Relaxed crystal structures

HfS (Fm-3m), relaxed in r2SCAN:
{"group": "Fm-3m", "cell": {"a": 5.148}, "sites": [["Hf", "4a", 0, 0, 0], ["S", "4b", 0.5, 0.5, 0.5]]}

HfS (P63/mmc), relaxed in r2SCAN:
{"group": "P6_3/mmc", "cell": {"a": 3.331, "c": 7.056}, "sites": [["Hf", "2a", 0, 0, 0], ["S", "2c", "1/3", "2/3", 0.25]]}

HfPS (P4/nmm), relaxed in r2SCAN:
{"group": "P4/nmm", "origin": 2, "cell": {"a": 3.59, "c": 7.743}, "sites": [["Hf", "2c", 0.25, 0.25, 0.2538], ["S", "2c", 0.25, 0.25, 0.6255], ["P", "2a", 0.75, 0.25, 0]]}

Hf2S3 (R3m), relaxed in r2SCAN:
{"group": "R3m", "cell": {"a": 3.489, "c": 29.461}, "sites": [["Hf", "3a", 0, 0, 0.3923], ["Hf", "3a", 0, 0, 0.2718], ["S", "3a", 0, 0, -0.0013], ["S", "3a", 0, 0, 0.1095], ["S", "3a", 0, 0, 0.8878]]}

Hf2PbS (P-6m2), relaxed in r2SCAN:
{"group": "P-6m2", "cell": {"a": 3.335, "c": 8.39}, "sites": [["Hf", "2h", "1/3", "2/3", 0.2058], ["S", "1a", 0, 0, 0], ["Pb", "1f", "2/3", "1/3", 0.5]]}

Hf2PS2 (P-3m1), relaxed in r2SCAN:
{"group": "P-3m1", "cell": {"a": 3.651, "c": 9.258}, "sites": [["Hf", "2d", "1/3", "2/3", 0.1672], ["S", "2d", "1/3", "2/3", 0.679], ["P", "1a", 0, 0, 0]]}

Hf2BiS (P-6m2), relaxed in r2SCAN:
{"group": "P-6m2", "cell": {"a": 3.473, "c": 7.896}, "sites": [["Hf", "2h", "1/3", "2/3", 0.2131], ["S", "1a", 0, 0, 0], ["Bi", "1b", 0, 0, 0.5]]}

Hf2BiS (P-6m2), relaxed in r2SCAN:
{"group": "P-6m2", "cell": {"a": 3.409, "c": 8.152}, "sites": [["Hf", "2h", "1/3", "2/3", 0.2091], ["S", "1a", 0, 0, 0], ["Bi", "1f", "2/3", "1/3", 0.5]]}

Hf2PS (P-6m2), relaxed in r2SCAN:
{"group": "P-6m2", "cell": {"a": 3.467, "c": 6.826}, "sites": [["Hf", "2h", "1/3", "2/3", 0.2556], ["S", "1a", 0, 0, 0], ["P", "1b", 0, 0, 0.5]]}

Hf2PS (P-6m2), relaxed in PBEsol:
{"group": "P-6m2", "cell": {"a": 3.426, "c": 6.791}, "sites": [["Hf", "2h", "1/3", "2/3", 0.2534], ["S", "1a", 0, 0, 0], ["P", "1b", 0, 0, 0.5]]}

Hf2TlS (P-6m2), relaxed in r2SCAN:
{"group": "P-6m2", "cell": {"a": 3.329, "c": 8.333}, "sites": [["Hf", "2h", "1/3", "2/3", 0.2054], ["S", "1a", 0, 0, 0], ["Tl", "1f", "2/3", "1/3", 0.5]]}

Hf3S4 (Pm-3m), relaxed in r2SCAN:
{"group": "Pm-3m", "cell": {"a": 5.106}, "sites": [["Hf", "3c", 0, 0.5, 0.5], ["S", "3d", 0.5, 0, 0], ["S", "1b", 0.5, 0.5, 0.5]]}

NaHf2PS2 (P-3m1), relaxed in r2SCAN:
{"group": "P-3m1", "cell": {"a": 3.698, "c": 9.627}, "sites": [["Hf", "2d", "1/3", "2/3", 0.1462], ["S", "2d", "1/3", "2/3", 0.6935], ["P", "1a", 0, 0, 0], ["Na", "1b", 0, 0, 0.5]]}
